Relaxed structures: Fd-3m LiGa(111) on I222 Ag2BaSnSe4(100)

4 cells of LiGa(111) on 1 of Ag2BaSnSe4(100), with [1-21] along [010]; the film is strained by −0.5% and −3.8% in the plane and +0.4% along its normal. The learned potential PET-MAD placed the film on the substrate, for up to three pairs of terminations. DFT then relaxed up to 6 Å on each side of the interface, with the rest of the substrate held and the rest of the film rigid, and the same atoms of each slab alone.

The interface (14 Ag, 7 Ba, 32 Ga, 32 Li, 28 Se and 7 Sn atoms), relaxed in r2SCAN+rVV10:
120
Lattice="7.4785 0 0 0 8.3494 0 0 0 53.76" pbc="T T F"
Se 5.195 1.604 7.419
Se 2.285 6.756 7.409
Sn 3.742 0.001 8.694
Ag 7.217 1.431 9.065
Ba 3.734 4.177 9.092
Ag 0.267 6.921 9.061
Se 2.149 1.387 10.213
Se 5.33 6.962 10.213
Se 5.931 2.729 11.106
Se 1.544 5.63 11.109
Ag 3.682 1.622 12.426
Ag 3.792 6.744 12.422
Sn 0 4.176 12.477
Ba 7.478 0.001 12.581
Se 1.479 2.722 13.952
Se 6 5.627 13.952
Se 5.218 1.453 14.592
Se 2.261 6.897 14.592
Sn 3.739 0 16.057
Ag 0 2.683 16.057
Ba 3.739 4.175 16.057
Ag 0 5.667 16.057
Se 2.261 1.453 17.521
Se 5.218 6.897 17.521
Se 6 2.722 18.162
Se 1.479 5.627 18.162
Ba 0 0 19.626
Ag 3.739 1.492 19.626
Sn 0 4.175 19.626
Ag 3.739 6.858 19.626
Se 1.479 2.722 21.091
Se 6 5.627 21.091
Se 5.218 1.453 21.731
Se 2.261 6.897 21.731
Sn 3.739 0 23.196
Ag 0 2.683 23.196
Ba 3.739 4.175 23.196
Ag 0 5.667 23.196
Se 2.261 1.453 24.66
Se 5.218 6.897 24.66
Se 6 2.722 25.3
Se 1.479 5.627 25.3
Ba 7.469 8.335 26.675
Ag 3.774 1.536 26.768
Sn 7.467 4.192 26.788
Ag 3.982 6.923 26.87
Se 1.371 2.588 28.226
Se 6.223 5.69 28.445
Se 2.193 6.957 28.642
Se 5.298 1.346 28.862
Ba 3.682 4.181 29.626
Sn 3.08 0.517 30.159
Ag 7.185 2.616 30.416
Ag 7.292 5.334 31.007
Se 0.23 0.097 31.531
Se 4.262 6.697 31.588
Li 5.383 0.614 32.14
Li 1.701 2.102 32.396
Li 1.831 6.677 32.434
Li 5.342 4.568 32.754
Ga 0.373 4.565 33.545
Ga 4.074 2.436 33.685
Ga 0.291 0.323 33.965
Ga 4.111 6.687 34.031
Ga 6.546 2.504 34.421
Ga 2.828 4.506 34.404
Ga 2.834 0.426 34.632
Ga 6.591 6.564 34.664
Li 5.34 0.417 35.33
Li 1.501 2.483 35.324
Li 1.608 6.606 35.333
Li 5.221 4.51 35.461
Li 0.256 4.548 36.304
Li 3.957 2.436 36.363
Li 0.271 0.345 36.476
Li 4.023 6.67 36.522
Ga 2.714 0.383 37.328
Ga 6.453 2.47 37.269
Ga 2.703 4.54 37.275
Ga 6.477 6.601 37.334
Ga 5.218 0.366 38.169
Ga 1.479 2.453 38.169
Ga 5.218 4.541 38.169
Ga 1.479 6.628 38.169
Li 0.229 0.366 39.062
Li 3.969 2.454 39.062
Li 0.229 4.541 39.062
Li 3.969 6.628 39.062
Li 2.724 0.366 39.952
Li 6.463 2.454 39.952
Li 2.724 4.541 39.952
Li 6.463 6.628 39.952
Ga 5.213 0.366 40.846
Ga 1.474 2.454 40.846
Ga 5.213 4.541 40.846
Ga 1.474 6.628 40.846
Ga 0.211 0.365 41.717
Ga 3.951 2.453 41.717
Ga 0.211 4.54 41.717
Ga 3.951 6.627 41.717
Li 2.669 0.366 42.626
Li 6.408 2.454 42.626
Li 2.669 4.541 42.626
Li 6.408 6.628 42.626
Li 5.137 0.367 43.574
Li 1.398 2.454 43.574
Li 5.137 4.541 43.574
Li 1.398 6.629 43.574
Ga 0.133 0.366 44.54
Ga 3.872 2.454 44.54
Ga 0.133 4.541 44.54
Ga 3.872 6.628 44.54
Ga 2.612 0.366 45.263
Ga 6.351 2.453 45.263
Ga 2.612 4.54 45.263
Ga 6.351 6.628 45.263
Li 5.067 0.368 46.34
Li 1.328 2.456 46.34
Li 5.067 4.543 46.34
Li 1.328 6.63 46.34

The slab of I222 Ag2BaSnSe4(100) alone (14 Ag, 7 Ba, 28 Se and 7 Sn atoms), relaxed in r2SCAN+rVV10:
56
Lattice="7.4785 0 0 0 8.3494 0 0 0 38.4" pbc="T T F"
Se 5.195 1.604 6.996
Se 2.285 6.756 6.986
Sn 3.742 0.001 8.271
Ag 7.217 1.431 8.642
Ag 0.267 6.921 8.638
Ba 3.734 4.177 8.669
Se 2.149 1.387 9.79
Se 5.33 6.962 9.79
Se 5.931 2.729 10.683
Se 1.544 5.63 10.686
Ag 3.682 1.622 12.003
Ag 3.792 6.744 11.999
Sn 0 4.176 12.054
Ba 7.478 0.001 12.158
Se 1.479 2.722 13.529
Se 6 5.627 13.529
Se 5.218 1.453 14.169
Se 2.261 6.897 14.169
Sn 3.739 0 15.634
Ag 0 2.683 15.634
Ba 3.739 4.175 15.634
Ag 0 5.667 15.634
Se 2.261 1.453 17.099
Se 5.218 6.897 17.099
Se 6 2.722 17.739
Se 1.479 5.627 17.739
Ba 0 0 19.203
Ag 3.739 1.492 19.203
Sn 0 4.175 19.203
Ag 3.739 6.858 19.203
Se 1.479 2.722 20.668
Se 6 5.627 20.668
Se 5.218 1.453 21.308
Se 2.261 6.897 21.308
Sn 3.739 0 22.773
Ag 0 2.683 22.773
Ba 3.739 4.175 22.773
Ag 0 5.667 22.773
Se 2.261 1.453 24.238
Se 5.218 6.897 24.238
Se 6 2.722 24.878
Se 1.479 5.627 24.878
Ba 7.477 -0.001 26.25
Sn 0.001 4.175 26.343
Ag 3.776 1.618 26.418
Ag 3.686 6.757 26.406
Se 1.542 2.726 27.725
Se 5.937 5.622 27.719
Se 5.333 1.392 28.619
Se 2.15 6.957 28.619
Ba 3.746 4.175 29.733
Ag 0.268 1.426 29.773
Ag 7.212 6.916 29.768
Sn 3.742 8.347 30.132
Se 2.289 1.603 31.413
Se 5.197 6.744 31.414

The strained slab of Fd-3m LiGa(111) alone (32 Ga and 32 Li atoms), relaxed in r2SCAN+rVV10:
64
Lattice="7.4785 0 0 0 8.3494 0 0 0 26.88" pbc="T T F"
Li 5.305 0.378 6.489
Li 1.566 2.464 6.49
Li 5.303 4.551 6.49
Li 1.565 6.64 6.49
Ga 0.298 0.377 7.641
Ga 4.037 2.464 7.642
Ga 0.297 4.551 7.642
Ga 4.037 6.639 7.641
Ga 2.802 0.377 8.328
Ga 6.542 2.464 8.326
Ga 2.803 4.552 8.324
Ga 6.542 6.639 8.325
Li 5.266 0.377 9.313
Li 1.526 2.465 9.314
Li 5.265 4.552 9.314
Li 1.526 6.638 9.313
Li 0.229 0.377 10.31
Li 3.968 2.464 10.311
Li 0.228 4.551 10.311
Li 3.968 6.639 10.311
Ga 2.692 0.377 11.224
Ga 6.431 2.464 11.223
Ga 2.692 4.551 11.223
Ga 6.431 6.639 11.223
Ga 5.206 0.376 12.103
Ga 1.467 2.464 12.103
Ga 5.206 4.551 12.103
Ga 1.467 6.638 12.103
Li 0.218 0.377 12.996
Li 3.957 2.464 12.996
Li 0.218 4.551 12.996
Li 3.957 6.639 12.996
Li 2.712 0.377 13.886
Li 6.451 2.464 13.886
Li 2.712 4.551 13.886
Li 6.451 6.639 13.886
Ga 5.201 0.377 14.78
Ga 1.462 2.464 14.78
Ga 5.201 4.551 14.78
Ga 1.462 6.639 14.78
Ga 0.199 0.376 15.651
Ga 3.939 2.463 15.651
Ga 0.199 4.551 15.651
Ga 3.939 6.638 15.651
Li 2.657 0.377 16.56
Li 6.397 2.464 16.56
Li 2.657 4.551 16.56
Li 6.397 6.639 16.56
Li 5.125 0.377 17.508
Li 1.386 2.465 17.508
Li 5.125 4.552 17.508
Li 1.386 6.639 17.508
Ga 0.121 0.377 18.474
Ga 3.86 2.464 18.474
Ga 0.121 4.551 18.474
Ga 3.86 6.639 18.474
Ga 2.6 0.376 19.197
Ga 6.339 2.463 19.197
Ga 2.6 4.551 19.197
Ga 6.339 6.638 19.197
Li 5.055 0.379 20.274
Li 1.316 2.466 20.274
Li 5.055 4.554 20.274
Li 1.316 6.641 20.274
